Relaxed surfaces of LiVO3 (C2/c)

Miller indices refer to the conventional cell with roughly a = 10.2 Å, b = 8.4 Å, c = 5.9 Å, beta = 110.5°. A slab's termination, or an adsorbate's site, needn't be the most stable one. Unless it was free, the lattice is the bulk crystal's, which may come from another functional.

A (110) slab (8 Li, 24 O and 8 V atoms), relaxed in r2SCAN with the first 18 atoms held:
40
Lattice="5.8382 0 0 1.8528 6.336 0 0 0 28.6992" pbc="T T F"
O 2.595 4.03 11.704
Li 3.312 5.899 11.708
V 2.433 2.569 12.401
O 5.298 0.189 12.613
Li 6.231 4.804 12.959
O 0.853 2.689 13.24
V 5.352 1.52 13.599
O 3.772 2.368 13.607
O 4.029 6.149 13.561
O 5.514 1.022 15.138
O 5.771 4.804 15.092
V 4.192 5.651 15.101
O 2.852 4.482 15.459
Li 3.312 2.368 15.74
O 2.392 0.647 16.086
V 7.111 4.603 16.298
Li 0.393 1.273 16.991
O 1.11 3.142 16.995
O 2.057 5.393 7.294
V 2.251 4.866 8.769
O 3.878 4.093 8.882
O 6.749 3.651 9.134
Li 0.989 1.65 9.789
O 2.172 6.193 9.813
V 5.202 3.807 9.993
O 5.073 2.323 10.713
Li 4.472 0.426 10.826
O 5.314 5.02 11.137
O 2.338 1.42 11.205
O 7.205 5.752 17.495
O 4.23 2.151 17.562
Li 3.219 0.41 17.873
O 4.47 4.848 17.986
V 4.342 3.364 18.707
O 1.534 0.979 18.886
Li 2.717 5.522 18.91
O 2.794 3.521 19.565
O 5.666 3.079 19.817
V 1.455 2.306 19.93
O 1.648 1.779 21.405

A (111) slab (12 Li, 36 O and 12 V atoms), relaxed in r2SCAN with the first 30 atoms held:
60
Lattice="6.6014 0 0 -2.9605 9.5148 0 0 0 28.65" pbc="T T F"
O 1.524 1.783 11.87
V -0.502 7.6 11.94
O -0.533 3.698 12.057
O 3.278 4.59 12.109
Li 2.896 8.081 12.37
Li 1.378 3.627 12.581
O 0.996 7.118 12.842
O -1.795 8.009 12.894
V 4.776 4.107 13.011
O 5.71 0.41 13.082
Li 1.146 0.465 13.694
O 3.141 0.34 13.799
O -1.393 5.346 13.972
V 4.589 0.991 14.155
O 4.406 2.795 14.175
O 1.507 4.703 14.475
V 1.324 6.507 14.495
O 0.704 2.152 14.678
O 2.772 7.158 14.851
Li -1.834 7.033 14.956
V 1.137 3.391 15.639
O 0.202 7.088 15.568
O 4.917 0.38 15.808
O -1.854 9.004 15.756
Li 4.535 3.871 16.069
Li 0.056 8.932 16.28
O 2.635 2.908 16.541
O -0.156 3.8 16.593
V 3.454 9.412 16.71
O 4.388 5.716 16.78
O 1.13 3.457 7.337
V 1.159 3.072 8.87
Li 4.379 2.753 9.13
O 2.501 1.875 9.209
O -0.351 2.54 9.388
O 4.16 4.658 9.455
O 1.413 4.557 9.912
Li -0.593 4.69 10.238
V 2.979 5.277 10.452
O 2.915 6.895 10.564
O -0.136 8.968 10.837
V 2.729 1.205 10.856
O -0.91 6.335 11.032
O 4.178 1.859 11.251
Li -0.472 1.854 11.359
Li -0.217 5.644 17.291
O 1.735 5.639 17.399
O 0.221 1.163 17.618
V 3.184 6.293 17.794
O 3.088 8.045 17.813
O 2.997 0.603 18.086
V 2.933 2.221 18.198
Li -0.096 2.808 18.412
O 4.5 2.941 18.738
O 1.752 2.84 19.195
O -0.338 4.958 19.262
O 3.412 5.623 19.441
Li 1.533 4.745 19.52
V 4.753 4.426 19.78
O 4.782 4.041 21.313

A (10-1) slab (16 Li, 48 O and 16 V atoms), relaxed in r2SCAN with the first 32 atoms held:
80
Lattice="8.3488 0 0 0 9.7687 0 0 0 25.9547" pbc="T T F"
O 6.066 4.622 11.136
O 6.457 9.506 11.136
O 0.931 0.116 11.259
O 3.243 5 11.259
V 7.553 4.033 11.434
V 4.97 8.917 11.434
V 3.379 3.4 11.672
V 0.796 8.285 11.672
O 7.417 2.434 11.847
O 5.106 7.318 11.847
O 1.892 2.811 11.97
O 2.282 7.696 11.97
O 4.418 0.121 12.835
O 8.105 5.006 12.835
Li 0.663 1.593 12.977
Li 6.023 1.593 12.977
Li 3.511 6.478 12.977
Li 6.5 6.478 12.977
O 4.418 3.065 13.119
O 8.105 7.95 13.119
O 1.892 0.375 13.985
O 2.282 5.259 13.985
O 7.417 0.753 14.108
O 5.106 5.637 14.108
V 0.796 4.67 14.283
V 3.379 9.555 14.283
V 4.97 4.038 14.52
V 7.553 8.922 14.52
O 0.931 3.071 14.696
O 3.243 7.955 14.696
O 6.457 3.449 14.819
O 6.066 8.333 14.819
O 4.257 8.561 7.239
Li 5.66 0.16 7.325
O 1.063 3.984 7.501
O 7.969 6.928 7.591
O 4.625 1.73 7.683
Li 2.715 5.04 7.654
O 4.394 4.312 8.362
O 7.203 9.322 8.431
V 0.255 3.262 8.719
V 4.111 7.868 8.695
V 5.018 2.848 8.789
O 6.825 2.876 8.763
O 2.933 6.674 8.776
V 7.374 7.71 8.836
O 5.658 7.081 9.104
O 1.01 1.863 9.158
O 3.903 9.145 9.972
Li 7.8 0.781 10.053
O 0.365 4.414 10.1
Li 4.786 5.577 10.091
Li 2.439 0.998 10.161
O 4.073 2.419 10.329
Li 1.756 6.009 10.267
O 0.162 7.382 10.267
O 0.101 5.652 15.626
O 4.012 0.688 15.687
Li 2.419 2.061 15.688
Li 1.736 7.072 15.794
Li 7.737 2.494 15.863
O 3.81 3.656 15.854
Li 4.723 7.289 15.902
O 0.271 8.695 15.983
O 3.164 6.207 16.797
O 6.866 0.99 16.851
V 5.149 0.361 17.119
O 1.241 1.396 17.179
V 3.919 4.809 17.236
O 5.698 5.195 17.191
V 7.506 5.223 17.166
V 0.063 0.203 17.259
O 5.321 8.517 17.523
O 8.129 3.758 17.592
Li 1.459 3.03 18.3
O 7.898 6.34 18.272
O 4.555 1.143 18.363
O 3.111 4.087 18.454
Li 6.863 7.911 18.63
O 8.266 9.279 18.716

A (20-1) slab (12 Li, 36 O and 12 V atoms), relaxed in r2SCAN with the first 22 atoms held:
60
Lattice="7.4852 0 0 -2.8292 6.93 0 0 0 27.456" pbc="T T F"
O 3.17 6.806 11.218
O 1.486 0.124 11.759
O 4.893 4.491 11.823
O 0.547 4.956 12.06
V 4.385 3.042 12.358
Li -0.407 1.073 12.608
Li 2.582 5.522 12.608
V -0.396 6.254 12.859
O 2.827 3.424 13.157
O 3.583 0.342 13.394
O 5.484 2.467 13.458
O 3.549 6.552 13.998
O 0.793 1.746 14.062
O -1.279 5.595 14.299
V 1.943 2.765 14.597
Li 4.784 1.016 14.848
Li -1.034 3.497 14.848
V 4.648 5.977 15.098
O 1 4.063 15.396
O 4.139 4.527 15.633
O 2.891 1.965 15.697
O 5.863 2.212 16.238
O 7.407 0.173 6.503
O 1.426 4.668 7.388
O 3.572 3.023 7.772
V 7.245 0.158 8.079
Li 5.434 3.167 8.33
Li -0.059 5.889 8.261
V 2.62 4.203 8.385
O 6.012 1.358 8.729
O 3.807 5.53 8.741
O 1.255 0.296 8.844
O -0.863 4.407 9.461
O 1.099 6.59 9.577
O 1.809 3.498 9.887
V 5.068 0.693 10.122
Li 2.077 1.398 10.253
Li -2.334 5.821 10.421
V 0.237 3.877 10.618
O 4.122 1.99 10.911
O -0.278 2.448 11.187
O 1.826 6.57 16.269
O 0.255 0.099 16.545
V 1.31 5.142 16.838
Li 3.881 3.198 17.035
Li 2.3 0.691 17.203
V 6.794 1.395 17.334
O -0.261 5.521 17.569
O 0.449 2.428 17.879
O 2.411 4.611 17.995
O 3.121 1.792 18.612
O 5.85 0.73 18.727
O 5.226 3.489 18.715
V -1.072 4.816 19.071
Li 3.599 5.851 19.126
Li 1.606 3.129 19.195
V 4.617 1.931 19.377
O -2.024 5.995 19.684
O 0.121 4.351 20.068
O 4.455 1.916 20.953

A (11-1) slab (12 Li, 36 O and 12 V atoms), relaxed in r2SCAN with the first 26 atoms held:
60
Lattice="6.6014 0 0 -0.3166 7.4785 0 0 0 28.4234" pbc="T T F"
O 0.89 3.624 11.511
O 1.71 6.456 11.557
Li 6.275 7.071 11.592
O 4.28 7.156 11.731
O 2.821 1.671 11.986
O 4.592 4.028 12.221
V 1.323 2.492 12.596
O 0.03 1.489 12.86
Li 4.721 1.996 13.008
Li 1.564 5.482 13.277
O 6.255 5.99 13.425
V 4.962 4.987 13.689
O 1.693 3.451 14.064
O 3.464 5.808 14.299
O 2.005 0.322 14.553
Li 0.01 0.408 14.693
O 4.574 1.022 14.728
O 5.395 3.854 14.773
V 3.136 7.354 15.145
V 1.51 3.167 15.846
O 5.853 6.666 16.217
O 0.389 2.02 16.263
Li 4.953 2.634 16.298
O 2.958 2.719 16.437
O 1.182 4.713 16.692
O 2.953 7.069 16.927
O 4.196 6.135 7.315
Li 6.187 6.631 7.575
O 6.312 1.007 7.681
O 1.514 5.962 7.86
V 3.028 6.219 8.436
O 1.413 2.894 8.742
Li 3.169 2.189 8.769
V 0.089 1.869 9.028
O 3.364 0.31 9.347
O 5.085 2.813 9.613
O 3.3 4.9 9.709
Li 1.269 4.511 9.818
O 5.955 5.346 10.065
O 0.522 0.818 10.226
V 4.788 4.296 10.436
V 3.135 0.127 11.148
V 6.291 5.524 17.294
O 5.019 4.475 17.555
Li 3.12 5.05 17.804
Li 0.154 0.87 17.943
O 4.869 1.541 18.292
V 3.482 0.583 18.4
O 0.075 6.392 18.785
O 1.98 1.474 18.854
Li 4.926 3.306 19.152
O 3.084 4.005 19.502
O 3.42 6.914 19.501
O 0.221 3.694 19.803
V 1.87 2.917 19.962
V 0.08 5.417 20.39
Li 3.326 5.584 20.908
O 5.274 5.561 21.187
O 1.362 5.77 21.317
O 2.158 2.457 21.446

A (001) slab (8 Li, 24 O and 8 V atoms), relaxed in r2SCAN with the first 18 atoms held:
40
Lattice="6.6014 0 0 -1.322 6.4677 0 0 0 24.5984" pbc="T T F"
O -0.891 4.914 10.468
O 2.026 0.788 10.781
V 2.459 2.354 10.861
Li 5.857 2.994 10.939
Li 1.146 5.31 10.939
V 4.589 6.004 11.016
O 3.141 5.267 11.097
O 1.166 3.235 11.41
O 3.957 2.474 11.877
O 4.917 6.449 12.722
O 1.106 5.688 13.189
O 5.732 3.656 13.502
V 4.284 2.919 13.582
V 1.135 0.101 13.737
Li 1.126 3.613 13.66
Li 3.016 5.929 13.66
O 1.568 1.667 13.817
O 3.163 4.009 14.13
O 2.321 3.725 6.605
O 4.709 1 7.463
O 0.726 0.379 7.777
Li 2.867 0.58 7.995
O -0.011 3.086 8.124
V 1.728 3.7 8.073
V 6.079 1.362 8.246
Li -0.48 5.062 8.515
O 1.501 5.248 8.675
O 2.808 2.713 9.144
O 5.783 1.033 10.015
O 4.412 1.422 14.583
O -0.536 6.21 15.455
O 0.771 3.675 15.924
Li 2.752 3.86 16.084
V 4.117 1.093 16.352
V 0.544 5.223 16.525
O 2.283 5.836 16.474
Li 0.727 1.875 16.604
O 2.867 2.076 16.822
O 5.487 1.455 17.135
O -0.049 5.198 17.993
